Relaxed structures: Fm-3m Pt(100) on Fm-3m HoS(100)

2 cells of Pt(100) on 1 of HoS(100), with [010] along [011]; the film is strained by −1.9% and −1.9% in the plane and +3.0% along its normal. The learned potential PET-MAD placed the film on the substrate, for up to three pairs of terminations. DFT then relaxed up to 6 Å on each side of the interface, with the rest of the substrate held and the rest of the film rigid, and the same atoms of each slab alone.

The interface (Ho5Pt12S5), relaxed in r2SCAN+rVV10:
22
Lattice="3.8588 0 0 0 3.8588 0 0 0 38.4" pbc="T T F"
S 1.929 1.932 6.989
Ho 0 0.002 7.304
S 3.858 0.001 9.938
Ho 1.929 1.929 9.866
Ho 0 0 12.655
S 1.929 1.929 12.655
S 0 3.858 15.397
Ho 1.93 1.929 15.453
S 1.93 1.926 18.069
Ho 0.001 3.855 19.128
Pt 0 1.925 21.291
Pt 1.93 3.855 21.29
Pt 1.93 1.925 23.306
Pt 0 3.854 23.336
Pt 0 1.925 25.328
Pt 1.929 3.854 25.328
Pt 1.929 1.925 27.318
Pt 3.858 3.854 27.318
Pt 3.857 1.923 29.336
Pt 1.928 3.853 29.336
Pt 1.927 1.923 31.305
Pt 3.856 3.853 31.305

The strained slab of Fm-3m Pt(100) alone (Pt12), relaxed in r2SCAN+rVV10:
12
Lattice="3.8588 0 0 0 3.8588 0 0 0 23.04" pbc="T T F"
Pt 0.006 1.927 6.564
Pt 1.936 3.857 6.564
Pt 1.936 1.927 8.524
Pt 0.006 3.856 8.524
Pt 0.007 1.927 10.525
Pt 1.936 3.856 10.525
Pt 1.936 1.926 12.526
Pt 0.007 3.856 12.526
Pt 0.005 1.925 14.545
Pt 1.935 3.855 14.545
Pt 1.933 1.925 16.513
Pt 0.004 3.854 16.513
